ScPtAlGe (Cmcm)

ScPtAlGe was modelled from LaPtAlGe (Cmcm; itself a constructed crystal) by replacing La by Sc.

PBEsol: plane-wave DFT (GPAW), gave the structure
r2SCAN: meta-GGA DFT (VASP), relaxed for itself

Computing times, on virtual CPUs of a shared Intel Xeon server
Method | k-points | One run
PBEsol (GPAW) | 9×9×9 | 2.9 min on 8 CPUs
r2SCAN (VASP) | 9×9×9 | not given
One run is the wall time to compute the 8-atom cell from scratch, at fixed geometry with those k-points, plus any analysis of its bands, orbitals and charges, which differs between methods.

The cell's proportions changed by 38% as it relaxed. A machine-learned potential finds that this structure, once disturbed, distorts and gains at least 8 meV per atom. The density of states is a broadened average over interpolated bands, and can be 20% or more from the value at the Fermi level itself.

Orthorhombic, Cmcm (No. 63), with a = 3.297 Å, b = 18.871 Å, c = 4.353 Å
Al 4c (0, 0.7348, 1/4)
Ge 4c (0, 0.4666, 1/4)
Sc 4c (0, 0.0926, 1/4)
Pt 4c (0, 0.3364, 1/4)

Property | Method and value
Formation energy (eV/atom) | PBEsol gives −0.881, r2SCAN gives −0.944
Volume per atom (Å³) | PBEsol gives 16.93, r2SCAN gives 17.57
Density of states at E_F (states/eV per atom) | PBEsol gives 0.35, r2SCAN gives 0.34

It has no band gap in PBEsol, and the states at the Fermi level are mainly Sc d and Pt d. The machine-learned potential SevenNet-l3i5 has no result, as it relaxes the crystal to another structure.